Relaxed structures from a DFT study of B substituting for Si at the (101) twin boundary in C54 TiSi2

They can include metastable forms and reference structures, such as a clean host or a free molecule. Learned potentials proposed many of the starting structures, and made any amorphous part.

A periodic cell (BSi111Ti56), relaxed in r2SCAN with the first 20 atoms held:
168
Lattice="8.228 4.885 0 -8.228 4.885 0 0 0 28.9399" pbc="T T T"
Si 2.457 2.661 0
Ti -3.067 2.868 0
Si -0.41 2.869 0
Si -6.571 5.103 0
Si 1.657 5.103 0
Si -3.704 5.312 0
Ti -1.047 5.31 0
Si 4.524 5.312 0
Ti 7.181 5.31 0
Si 2.457 7.546 0
Ti -3.067 7.753 0
Si -0.41 7.754 0
Ti 1.037 1.695 1.979
Ti -5.151 4.137 1.979
Ti 3.077 4.137 1.979
Ti 1.037 6.58 1.979
Ti 1.037 1.695 26.961
Ti -5.151 4.137 26.961
Ti 3.077 4.137 26.961
Ti 1.037 6.58 26.961
Si 0.289 4.135 2.042
Si -4.403 6.577 2.043
Si 3.826 6.577 2.043
Si 0.289 9.02 2.042
Si -1.757 1.705 2.072
Si -2.357 4.148 2.072
Si 5.872 4.148 2.072
Si -1.757 6.59 2.072
Si -0.304 0.54 4.138
Si -3.81 2.983 4.139
Ti -1.032 2.98 4.141
Si 1.758 2.951 4.102
Si 4.418 2.983 4.138
Si -5.871 5.394 4.102
Ti -3.082 5.423 4.141
Si -0.304 5.425 4.138
Si 2.356 5.394 4.102
Ti 5.146 5.423 4.141
Si 1.758 7.837 4.101
Ti -1.032 7.865 4.14
Si -2.364 1.821 6.221
Si 0.31 1.801 6.211
Si -4.422 4.246 6.213
Ti 1.03 4.241 6.187
Si 3.805 4.244 6.212
Si -1.75 4.264 6.221
Si 6.478 4.263 6.22
Ti -5.144 6.685 6.188
Si -2.364 6.706 6.222
Si 0.31 6.686 6.211
Ti 3.086 6.685 6.186
Ti 1.03 9.127 6.187
Ti -1.029 0.645 8.315
Ti -3.083 3.092 8.316
Si -0.311 3.085 8.285
Si 2.366 3.066 8.282
Ti 5.145 3.089 8.316
Si -6.479 5.509 8.279
Si -3.807 5.532 8.296
Ti -1.032 5.531 8.316
Si 1.753 5.508 8.276
Si 4.425 5.531 8.287
Si -0.311 7.97 8.288
Si 2.364 7.953 8.276
Ti 1.033 6.79 10.348
Si -1.758 1.941 10.402
Ti 1.028 1.901 10.359
Si 0.308 4.34 10.351
Ti 3.092 4.349 10.358
Ti -5.147 4.352 10.352
Si -2.361 4.388 10.414
Si 5.875 4.377 10.403
Si -4.412 6.793 10.379
Si -1.759 6.824 10.406
Si 3.812 6.794 10.357
Si 0.301 9.229 10.364
Si -3.815 3.218 12.45
Si 1.769 3.175 12.414
Si -5.875 5.621 12.419
Si -0.269 5.634 12.423
Si 2.356 5.625 12.41
Si 1.758 8.066 12.408
Si -0.317 0.738 12.465
Ti -1.032 3.203 12.531
Si 4.447 3.2 12.512
Ti 5.137 5.643 12.507
Ti -3.063 5.68 12.579
Ti -1.06 8.045 12.558
Si 0.426 2.013 14.47
Ti 3.099 2.02 14.47
Si -2.44 2.231 14.47
Ti -7.195 4.45 14.47
Si -4.536 4.457 14.47
Ti 1.049 4.462 14.47
Si 3.675 4.477 14.47
Si 6.422 4.549 14.47
Si -1.601 4.813 14.47
Si 0.406 6.893 14.47
Ti 3.061 6.913 14.47
B -2.375 7.001 14.47
Ti -1.032 3.203 16.408
Si 4.448 3.2 16.427
Ti 5.137 5.643 16.433
Ti -3.063 5.68 16.361
Ti -1.06 8.045 16.381
Si -0.317 0.738 16.475
Si -3.815 3.217 16.489
Si 1.769 3.175 16.526
Si -5.875 5.621 16.52
Si -0.269 5.633 16.516
Si 2.356 5.625 16.53
Si 1.758 8.066 16.531
Si -1.758 1.94 18.537
Si -2.361 4.387 18.525
Si 5.875 4.376 18.536
Si -1.759 6.823 18.533
Ti 1.028 1.901 18.58
Si 0.308 4.341 18.589
Ti 3.092 4.349 18.582
Ti -5.147 4.352 18.587
Si -4.412 6.794 18.561
Ti 1.033 6.791 18.591
Si 3.811 6.795 18.582
Si 0.302 9.229 18.576
Ti -1.029 0.645 20.625
Ti -3.083 3.092 20.623
Ti 5.145 3.089 20.623
Si -3.808 5.532 20.644
Ti -1.032 5.531 20.624
Si -0.31 3.085 20.655
Si 2.367 3.066 20.657
Si -6.479 5.51 20.66
Si 1.753 5.509 20.664
Si 4.425 5.53 20.652
Si -0.31 7.97 20.652
Si 2.364 7.954 20.664
Si -2.364 1.821 22.718
Si 0.31 1.801 22.729
Si -4.421 4.246 22.727
Si 3.806 4.245 22.727
Si -1.75 4.263 22.719
Si 6.478 4.263 22.719
Si -2.365 6.706 22.718
Si 0.31 6.687 22.728
Ti 1.031 4.241 22.752
Ti -5.144 6.686 22.751
Ti 3.085 6.686 22.753
Ti 1.03 9.128 22.753
Si -0.304 0.54 24.802
Si -3.81 2.983 24.801
Ti -1.032 2.98 24.799
Si 1.758 2.952 24.839
Si 4.418 2.983 24.802
Si -5.871 5.395 24.838
Ti -3.082 5.423 24.799
Si -0.304 5.425 24.802
Si 2.356 5.395 24.839
Ti 5.146 5.423 24.799
Si 1.758 7.837 24.839
Ti -1.032 7.865 24.799
Si -1.757 1.705 26.868
Si -2.357 4.148 26.868
Si 0.289 4.135 26.898
Si 5.871 4.148 26.867
Si -4.403 6.578 26.897
Si -1.757 6.59 26.868
Si 3.825 6.578 26.897
Si 0.289 9.02 26.898

A periodic cell (BSi111Ti56), relaxed in r2SCAN with the first 20 atoms held:
168
Lattice="8.228 4.885 0 -8.228 4.885 0 0 0 28.9399" pbc="T T T"
Si 2.457 2.661 0
Ti -3.067 2.868 0
Si -0.41 2.869 0
Si -6.571 5.103 0
Si 1.657 5.103 0
Si -3.704 5.312 0
Ti -1.047 5.31 0
Si 4.524 5.312 0
Ti 7.181 5.31 0
Si 2.457 7.546 0
Ti -3.067 7.753 0
Si -0.41 7.754 0
Ti 1.037 1.695 1.979
Ti -5.151 4.137 1.979
Ti 3.077 4.137 1.979
Ti 1.037 6.58 1.979
Ti 1.037 1.695 26.961
Ti -5.151 4.137 26.961
Ti 3.077 4.137 26.961
Ti 1.037 6.58 26.961
Si 0.291 4.136 2.038
Si -4.401 6.577 2.039
Si 3.826 6.577 2.039
Si 0.29 9.02 2.038
Si -1.757 1.706 2.068
Si -2.353 4.149 2.068
Si 5.874 4.149 2.068
Si -1.757 6.591 2.068
Si -0.299 0.542 4.131
Si -3.803 2.986 4.129
Ti -1.025 2.982 4.131
Si 1.765 2.955 4.096
Si 4.424 2.985 4.129
Si -5.867 5.399 4.096
Ti -3.077 5.426 4.132
Si -0.299 5.427 4.13
Si 2.36 5.398 4.096
Ti 5.151 5.426 4.133
Si 1.765 7.841 4.096
Ti -1.024 7.868 4.131
Si -2.351 1.825 6.207
Si 0.321 1.807 6.196
Si -4.414 4.249 6.197
Ti 1.038 4.248 6.179
Si 3.813 4.249 6.197
Si -1.742 4.268 6.206
Si 6.487 4.268 6.208
Ti -5.132 6.69 6.176
Si -2.352 6.71 6.205
Si 0.32 6.693 6.199
Ti 3.096 6.691 6.176
Ti 1.039 9.134 6.179
Ti -1.012 0.648 8.295
Ti -3.066 3.096 8.296
Si -0.29 3.089 8.27
Si 2.369 3.077 8.264
Ti 5.157 3.094 8.294
Si -6.463 5.522 8.268
Si -3.789 5.534 8.266
Ti -1.016 5.536 8.292
Si 1.769 5.524 8.261
Si 4.44 5.537 8.265
Si -0.297 7.974 8.27
Si 2.377 7.963 8.262
Ti 1.048 1.918 10.349
Ti -5.124 4.358 10.335
Si 0.318 4.365 10.328
Ti 3.114 4.369 10.329
Si -4.391 6.798 10.333
Ti 1.049 6.807 10.342
Si 3.841 6.808 10.339
Si 0.332 9.245 10.347
Si -1.738 1.943 10.371
Si -2.331 4.385 10.381
Si 5.888 4.385 10.372
Si -1.74 6.832 10.377
Si 1.877 3.347 12.316
Si -0.37 0.718 12.392
Si -3.802 3.206 12.45
Si 4.436 3.203 12.435
Si -5.804 5.582 12.404
Si -0.271 5.643 12.418
Si 2.382 5.699 12.395
Si 1.744 8.102 12.414
Ti -0.967 3.184 12.47
Ti -3.067 5.643 12.5
Ti 5.165 5.647 12.499
Ti -1.018 8.078 12.511
B 0.937 1.918 13.388
Ti 1.037 4.413 14.435
Ti -7.194 4.533 14.449
Ti 3.048 2.03 14.454
Si -2.432 2.227 14.479
Si -4.534 4.467 14.492
Si 3.692 4.462 14.472
Si -1.626 4.608 14.464
Si 6.596 4.704 14.505
Si 0.435 6.906 14.467
Ti 3.086 6.914 14.474
Si -2.44 7.108 14.472
Ti -3.077 5.623 16.441
Si -0.275 0.734 16.497
Si -3.831 3.191 16.512
Ti -1.057 3.178 16.49
Si 1.696 3.154 16.5
Si 4.388 3.187 16.506
Si -5.913 5.638 16.512
Si -0.292 5.619 16.481
Si 2.339 5.616 16.523
Ti 5.136 5.633 16.455
Ti -1.049 8.051 16.453
Si 1.734 8.065 16.521
Si -1.771 1.914 18.572
Ti 1.016 1.906 18.605
Si 0.281 4.34 18.593
Ti 3.057 4.341 18.587
Ti -5.168 4.35 18.589
Si -2.371 4.364 18.567
Si 5.851 4.364 18.567
Si -4.436 6.786 18.597
Si -1.78 6.808 18.568
Ti 1.01 6.789 18.596
Si 3.786 6.785 18.597
Si 0.275 9.233 18.572
Ti -1.041 0.635 20.649
Ti -3.102 3.079 20.648
Ti 5.128 3.078 20.648
Ti -1.04 5.524 20.648
Si -0.325 3.08 20.673
Si 2.351 3.067 20.674
Si -6.49 5.505 20.674
Si -3.817 5.521 20.664
Si 1.737 5.508 20.672
Si 4.411 5.519 20.663
Si -0.322 7.964 20.665
Si 2.348 7.95 20.671
Si -2.373 1.813 22.733
Si 0.303 1.798 22.74
Si -4.435 4.242 22.74
Si 3.794 4.242 22.74
Si -1.761 4.255 22.732
Si 6.467 4.255 22.733
Si -2.371 6.698 22.733
Si 0.3 6.684 22.738
Ti 1.019 4.239 22.763
Ti -5.15 6.682 22.761
Ti 3.076 6.683 22.759
Ti 1.019 9.124 22.762
Si -0.312 0.538 24.809
Si -3.814 2.979 24.808
Ti -1.036 2.978 24.807
Si 1.754 2.951 24.844
Si 4.415 2.979 24.809
Si -5.879 5.393 24.844
Ti -3.09 5.418 24.809
Si -0.311 5.423 24.809
Si 2.349 5.394 24.844
Ti 5.138 5.419 24.809
Si 1.755 7.836 24.844
Ti -1.035 7.863 24.808
Si -1.759 1.704 26.872
Si -2.358 4.146 26.872
Si 0.288 4.135 26.901
Si 5.871 4.146 26.871
Si -4.405 6.577 26.901
Si -1.76 6.589 26.872
Si 3.823 6.577 26.901
Si 0.289 9.02 26.901

A periodic cell (BSi111Ti56), relaxed in r2SCAN with the first 20 atoms held:
168
Lattice="8.228 4.885 0 -8.228 4.885 0 0 0 28.9399" pbc="T T T"
Si 2.457 2.661 0
Ti -3.067 2.868 0
Si -0.41 2.869 0
Si -6.571 5.103 0
Si 1.657 5.103 0
Si -3.704 5.312 0
Ti -1.047 5.31 0
Si 4.524 5.312 0
Ti 7.181 5.31 0
Si 2.457 7.546 0
Ti -3.067 7.753 0
Si -0.41 7.754 0
Ti 1.037 1.695 1.979
Ti -5.151 4.137 1.979
Ti 3.077 4.137 1.979
Ti 1.037 6.58 1.979
Ti 1.037 1.695 26.961
Ti -5.151 4.137 26.961
Ti 3.077 4.137 26.961
Ti 1.037 6.58 26.961
Si 0.289 4.135 2.041
Si -4.404 6.577 2.04
Si 3.824 6.577 2.04
Si 0.289 9.02 2.041
Si -1.758 1.705 2.07
Si -2.356 4.148 2.07
Si 5.872 4.148 2.07
Si -1.759 6.59 2.069
Si -0.305 0.542 4.135
Si -3.809 2.983 4.134
Ti -1.032 2.981 4.136
Si 1.758 2.952 4.099
Si 4.417 2.983 4.134
Si -5.874 5.395 4.098
Ti -3.084 5.423 4.135
Si -0.306 5.426 4.132
Si 2.354 5.395 4.097
Ti 5.144 5.423 4.135
Si 1.758 7.838 4.098
Ti -1.032 7.866 4.134
Si -2.364 1.819 6.213
Si 0.304 1.807 6.211
Si -4.426 4.245 6.204
Ti 1.028 4.245 6.18
Si 3.802 4.245 6.206
Si -1.749 4.259 6.215
Si 6.474 4.261 6.212
Ti -5.144 6.686 6.18
Si -2.365 6.704 6.212
Si 0.309 6.689 6.201
Ti 3.083 6.684 6.181
Ti 1.024 9.13 6.18
Ti -1.031 0.648 8.3
Ti -3.086 3.087 8.305
Si -0.298 3.096 8.306
Si 2.358 3.072 8.271
Ti 5.142 3.085 8.302
Si -6.48 5.515 8.268
Si -3.801 5.527 8.278
Ti -1.028 5.533 8.299
Si 1.741 5.513 8.274
Si 4.422 5.527 8.281
Si -0.314 7.974 8.275
Si 2.361 7.957 8.261
Ti 1.021 1.91 10.346
Ti -5.156 4.347 10.338
Si -4.428 6.79 10.343
Ti 1.014 6.798 10.341
Si 0.299 9.234 10.345
Si -1.768 1.929 10.391
Si -2.344 4.376 10.384
Si 0.266 4.367 10.413
Ti 3.066 4.355 10.35
Si 5.871 4.367 10.385
Si -1.749 6.793 10.394
Si 3.797 6.789 10.35
Si -0.311 0.75 12.434
Si -3.821 3.205 12.428
Si 1.76 3.182 12.407
Si 4.405 3.19 12.42
Si -5.881 5.621 12.405
Si 2.262 5.617 12.404
Si 1.753 8.059 12.394
Ti -1.013 3.249 12.493
Ti -3.055 5.641 12.492
Ti 5.13 5.635 12.494
Ti -1.023 8.014 12.492
B -0.471 5.635 12.857
Si -2.435 2.24 14.444
Si 6.574 4.658 14.444
Si 0.403 6.865 14.38
Si 0.413 2.011 14.461
Ti 3.07 2.013 14.468
Ti -7.191 4.447 14.465
Si -4.529 4.46 14.462
Ti 1.031 4.455 14.47
Si 3.696 4.456 14.455
Si -1.629 4.721 14.467
Ti 3.065 6.899 14.457
Si -2.486 7.14 14.485
Ti -1.029 3.201 16.43
Ti -3.072 5.639 16.437
Ti 5.157 5.638 16.428
Ti -1.028 8.081 16.435
Si -0.29 0.755 16.501
Si -3.818 3.197 16.493
Si 1.762 3.175 16.535
Si 4.397 3.2 16.506
Si -5.873 5.619 16.532
Si -0.27 5.649 16.505
Si 2.361 5.62 16.528
Si 1.76 8.059 16.526
Si -1.755 1.937 18.55
Ti 1.032 1.906 18.597
Ti -5.141 4.347 18.592
Si 0.307 4.347 18.592
Ti 3.087 4.348 18.596
Si -2.352 4.378 18.555
Si 5.877 4.377 18.552
Si -4.416 6.787 18.593
Si -1.754 6.82 18.554
Ti 1.036 6.792 18.593
Si 3.815 6.788 18.588
Si 0.308 9.231 18.59
Ti -1.025 0.645 20.637
Ti -3.082 3.086 20.637
Ti 5.145 3.087 20.638
Ti -1.025 5.53 20.639
Si -0.308 3.085 20.663
Si 2.365 3.067 20.671
Si -6.474 5.509 20.671
Si -3.8 5.527 20.662
Si 1.755 5.51 20.671
Si 4.428 5.528 20.661
Si -0.307 7.97 20.662
Si 2.367 7.953 20.671
Si -2.361 1.819 22.727
Si 0.312 1.802 22.736
Si -4.422 4.244 22.736
Si 3.807 4.244 22.735
Si -1.749 4.262 22.728
Si 6.479 4.262 22.727
Si -2.361 6.704 22.728
Si 0.312 6.687 22.736
Ti 1.031 4.243 22.759
Ti -5.14 6.685 22.759
Ti 3.087 6.685 22.759
Ti 1.031 9.127 22.759
Si -0.304 0.539 24.807
Si -3.808 2.982 24.807
Ti -1.029 2.979 24.805
Si 1.76 2.953 24.842
Si 4.42 2.982 24.807
Si -5.872 5.395 24.842
Ti -3.082 5.422 24.805
Si -0.304 5.425 24.807
Si 2.356 5.395 24.842
Ti 5.146 5.422 24.805
Si 1.76 7.838 24.842
Ti -1.03 7.865 24.805
Si -1.757 1.705 26.87
Si -2.356 4.147 26.87
Si 0.29 4.135 26.9
Si 5.872 4.147 26.87
Si -4.403 6.578 26.9
Si -1.757 6.59 26.87
Si 3.825 6.577 26.9
Si 0.29 9.02 26.9

A periodic cell (BSi111Ti56), relaxed in r2SCAN with the first 20 atoms held:
168
Lattice="8.228 4.885 0 -8.228 4.885 0 0 0 28.9399" pbc="T T T"
Si 2.457 2.661 0
Ti -3.067 2.868 0
Si -0.41 2.869 0
Si -6.571 5.103 0
Si 1.657 5.103 0
Si -3.704 5.312 0
Ti -1.047 5.31 0
Si 4.524 5.312 0
Ti 7.181 5.31 0
Si 2.457 7.546 0
Ti -3.067 7.753 0
Si -0.41 7.754 0
Ti 1.037 1.695 1.979
Ti -5.151 4.137 1.979
Ti 3.077 4.137 1.979
Ti 1.037 6.58 1.979
Ti 1.037 1.695 26.961
Ti -5.151 4.137 26.961
Ti 3.077 4.137 26.961
Ti 1.037 6.58 26.961
Si 0.289 4.135 2.041
Si -4.403 6.577 2.041
Si 3.825 6.578 2.041
Si 0.289 9.02 2.041
Si -1.758 1.705 2.07
Si -2.357 4.148 2.07
Si 5.872 4.148 2.07
Si -1.758 6.59 2.07
Si -0.305 0.541 4.134
Si -3.811 2.985 4.136
Ti -1.031 2.981 4.135
Si 1.759 2.954 4.098
Si 4.418 2.985 4.135
Si -5.873 5.396 4.099
Ti -3.083 5.424 4.136
Si -0.305 5.426 4.135
Si 2.355 5.397 4.099
Ti 5.144 5.424 4.135
Si 1.758 7.839 4.099
Ti -1.032 7.866 4.135
Si -2.364 1.821 6.211
Si 0.311 1.805 6.203
Si -4.421 4.25 6.212
Ti 1.03 4.246 6.182
Si 3.804 4.25 6.205
Si -1.75 4.262 6.213
Si 6.475 4.262 6.212
Ti -5.142 6.689 6.183
Si -2.366 6.704 6.216
Si 0.309 6.689 6.205
Ti 3.083 6.691 6.186
Ti 1.03 9.129 6.183
Ti -1.029 0.648 8.295
Ti -3.083 3.091 8.3
Si -0.312 3.088 8.276
Si 2.361 3.072 8.272
Ti 5.138 3.091 8.302
Si -6.475 5.513 8.269
Si -3.809 5.534 8.298
Ti -1.03 5.531 8.303
Si 1.748 5.521 8.274
Si 4.425 5.534 8.28
Si -0.311 7.97 8.277
Si 2.369 7.967 8.285
Ti 1.042 1.892 10.342
Si 0.312 4.339 10.349
Ti 3.081 4.355 10.345
Si 3.802 6.807 10.342
Si 0.29 9.233 10.338
Si -1.751 1.928 10.384
Ti -5.168 4.393 10.393
Si -2.36 4.378 10.386
Si 5.875 4.376 10.382
Si -4.448 6.796 10.384
Si -1.764 6.817 10.386
Ti 1.032 6.803 10.355
Si -0.148 0.753 12.431
Si 1.808 3.051 12.412
Si -3.814 3.179 12.418
Si 4.41 3.206 12.432
B -5.895 5.581 12.441
Si -0.29 5.639 12.429
Si 2.327 5.62 12.402
Si 1.795 8.195 12.394
Ti -1.023 3.184 12.492
Ti -3.12 5.635 12.491
Ti 5.152 5.633 12.49
Ti -1.025 8.089 12.494
Ti 3.053 1.984 14.422
Si -4.567 4.453 14.392
Si 0.403 2.019 14.479
Si -2.45 2.222 14.461
Si 3.697 4.448 14.458
Ti -7.176 4.477 14.467
Ti 1.048 4.453 14.453
Si -1.658 4.672 14.452
Si 6.585 4.686 14.456
Si 0.42 6.908 14.453
Ti 3.069 6.898 14.459
Si -2.456 7.11 14.455
Ti -1.037 3.194 16.438
Ti -3.078 5.63 16.428
Ti 5.146 5.629 16.44
Ti -1.038 8.077 16.436
Si -0.293 0.75 16.508
Si -3.834 3.197 16.47
Si 1.761 3.173 16.521
Si 4.406 3.187 16.485
Si -5.861 5.619 16.517
Si -0.29 5.639 16.489
Si 2.354 5.617 16.525
Si 1.755 8.062 16.526
Si -1.761 1.931 18.554
Ti 1.034 1.905 18.59
Ti -5.143 4.347 18.588
Si 0.305 4.345 18.587
Ti 3.085 4.346 18.589
Si -2.357 4.373 18.55
Si 5.874 4.371 18.553
Si -4.417 6.786 18.586
Si -1.757 6.814 18.552
Ti 1.032 6.788 18.591
Si 3.814 6.789 18.582
Si 0.308 9.229 18.591
Ti -1.028 0.642 20.637
Ti -3.086 3.085 20.636
Ti 5.142 3.084 20.637
Ti -1.028 5.527 20.636
Si -0.31 3.082 20.658
Si 2.363 3.066 20.667
Si -6.476 5.509 20.668
Si -3.803 5.525 20.659
Si 1.752 5.508 20.668
Si 4.423 5.526 20.658
Si -0.311 7.967 20.66
Si 2.364 7.951 20.667
Si -2.363 1.817 22.726
Si 0.31 1.8 22.734
Si -4.424 4.243 22.734
Si 3.805 4.243 22.734
Si -1.75 4.259 22.726
Si 6.477 4.259 22.726
Si -2.363 6.702 22.726
Si 0.311 6.685 22.735
Ti 1.029 4.241 22.757
Ti -5.142 6.684 22.757
Ti 3.086 6.684 22.757
Ti 1.029 9.126 22.757
Si -0.305 0.538 24.805
Si -3.808 2.981 24.806
Ti -1.031 2.978 24.804
Si 1.759 2.952 24.841
Si 4.419 2.981 24.806
Si -5.873 5.394 24.841
Ti -3.083 5.421 24.804
Si -0.305 5.423 24.805
Si 2.355 5.394 24.841
Ti 5.145 5.421 24.804
Si 1.759 7.837 24.841
Ti -1.03 7.863 24.804
Si -1.758 1.704 26.87
Si -2.356 4.147 26.87
Si 0.29 4.135 26.899
Si 5.872 4.147 26.87
Si -4.403 6.577 26.899
Si -1.758 6.589 26.87
Si 3.824 6.577 26.899
Si 0.289 9.02 26.899

A slab (BSi111Ti56), relaxed in r2SCAN with the first 20 atoms held:
168
Lattice="8.228 4.885 0 -8.228 4.885 0 0 0 39.89" pbc="T T F"
Ti 1.039 1.684 16.907
Ti -5.15 4.126 16.907
Ti 3.078 4.126 16.907
Ti 1.039 6.569 16.907
Si 2.454 2.659 18.899
Ti -3.07 2.854 18.903
Si -0.406 2.855 18.904
Si -6.565 5.101 18.899
Si 1.663 5.101 18.899
Si -3.705 5.297 18.904
Ti -1.041 5.296 18.903
Si 4.523 5.297 18.904
Ti 7.187 5.296 18.903
Si 2.454 7.544 18.899
Ti -3.07 7.739 18.903
Si -0.406 7.74 18.904
Ti 1.041 1.681 20.889
Ti -5.151 4.123 20.889
Ti 3.077 4.123 20.889
Ti 1.041 6.566 20.889
Si 1.535 3.134 6.352
Si -3.586 3.26 6.381
Si -5.61 5.849 6.443
Si 1.377 8.611 6.445
Si -0.475 0.763 6.52
Ti -1.056 3.182 6.485
Si 4.448 3.21 6.492
Ti 5.183 5.647 6.527
Ti -3.05 5.658 6.498
Ti -1.138 8.082 6.506
Si -0.471 5.649 6.571
Si 2.788 6.591 6.588
Ti 3.065 4.388 8.393
Ti 1.034 1.868 8.507
Ti -5.155 4.318 8.468
Si -2.344 4.336 8.542
Si 0.346 4.341 8.482
Si -4.417 6.804 8.549
Ti 1.013 6.821 8.471
Si -1.75 1.906 8.562
Si 5.852 4.336 8.569
Si -1.794 6.78 8.57
Si 0.235 9.23 8.593
Si 3.916 6.776 8.694
Ti -1.032 0.628 10.637
Ti -3.078 3.066 10.629
Si -0.279 3.076 10.615
Si 2.376 3.109 10.574
Ti 5.145 3.059 10.64
Si -6.47 5.53 10.616
Si -3.818 5.503 10.628
Ti -1.032 5.507 10.622
Si 1.739 5.544 10.587
Si 2.353 7.979 10.613
Si 4.414 5.486 10.684
Si -0.31 7.945 10.651
Si -2.358 1.799 12.707
Si 0.309 1.799 12.692
Si -4.424 4.236 12.703
Si -1.74 4.242 12.701
Ti 1.035 4.239 12.694
Si 3.792 4.232 12.72
Si 6.478 4.237 12.706
Ti -5.142 6.684 12.693
Si -2.364 6.676 12.705
Si 0.315 6.677 12.7
Ti 3.08 6.677 12.7
Ti 1.028 9.123 12.704
Si -0.3 0.524 14.766
Si 1.759 2.946 14.787
Si -3.807 2.964 14.767
Ti -1.028 2.963 14.773
Si 4.422 2.961 14.772
Si -5.871 5.39 14.787
Ti -3.081 5.402 14.774
Si -0.303 5.406 14.766
Si 2.353 5.39 14.793
Ti 5.146 5.404 14.774
Ti -1.028 7.847 14.773
Si 1.76 7.831 14.791
Si -1.757 1.69 16.836
Si -2.354 4.132 16.836
Si 5.875 4.133 16.837
Si -1.757 6.575 16.836
Si 0.292 4.123 16.863
Si -4.404 6.565 16.864
Si 3.824 6.566 16.862
Si 0.292 9.009 16.862
Si 0.292 4.122 20.944
Si -4.402 6.564 20.943
Si 3.826 6.563 20.943
Si 0.291 9.007 20.943
Si -1.755 1.69 20.973
Si -2.354 4.132 20.972
Si 5.873 4.133 20.973
Si -1.757 6.575 20.972
Si -0.304 0.526 23.039
Si 1.761 2.94 23.005
Si -3.804 2.966 23.037
Ti -1.03 2.966 23.04
Si 4.423 2.967 23.039
Si -5.873 5.382 23.003
Ti -3.081 5.406 23.036
Si -0.304 5.41 23.038
Si 2.358 5.382 23.005
Ti 5.149 5.408 23.04
Si 1.76 7.824 23.005
Ti -1.029 7.851 23.037
Si -2.363 1.806 25.119
Si 0.307 1.791 25.11
Si -4.427 4.227 25.1
Si -1.745 4.248 25.118
Ti 1.031 4.231 25.087
Si 3.807 4.231 25.109
Si 6.481 4.249 25.115
Ti -5.143 6.67 25.083
Si -2.357 6.691 25.108
Si 0.31 6.676 25.11
Ti 3.083 6.67 25.087
Ti 1.032 9.115 25.087
Ti -1.023 0.632 27.205
Ti -3.081 3.077 27.211
Si -0.305 3.078 27.198
Si 2.356 3.063 27.163
Ti 5.152 3.068 27.193
Si -6.48 5.501 27.173
Si -3.784 5.505 27.151
Ti -1.032 5.517 27.209
Si 1.741 5.508 27.177
Si 4.427 5.515 27.187
Si 2.371 7.943 27.174
Si -0.304 7.957 27.19
Ti -5.147 4.33 29.248
Ti 3.075 4.341 29.245
Si -4.436 6.748 29.168
Si -1.752 1.927 29.285
Ti 1.036 1.896 29.255
Si 0.287 4.343 29.291
Si -2.389 4.385 29.317
Si 5.883 4.367 29.262
Si -1.74 6.818 29.299
Ti 1.032 6.771 29.27
Si 3.82 6.785 29.271
Si 0.307 9.218 29.264
Si 4.349 3.145 31.11
Si 1.783 3.174 31.329
Si -5.851 5.599 31.341
Si 2.381 5.619 31.345
Si 1.783 8.048 31.326
Si -0.267 0.726 31.359
Ti -1.035 3.134 31.403
Si -3.785 3.192 31.39
Ti 5.162 5.587 31.395
Ti -1.054 8.057 31.435
Si -0.346 5.586 31.455
Ti -3.063 5.652 31.466
B 5.241 3.382 32.873
Ti 3.185 2.08 33.318
Si 0.496 6.91 33.323
Si 0.533 2.062 33.404
Ti -7.162 4.456 33.379
Si -4.51 4.497 33.4
Ti 1.207 4.46 33.437
Ti 3.054 6.939 33.404
Si -2.63 2.056 33.545
Si 6.701 4.739 33.452
Si 3.762 4.564 33.583
Si -1.195 3.905 33.849
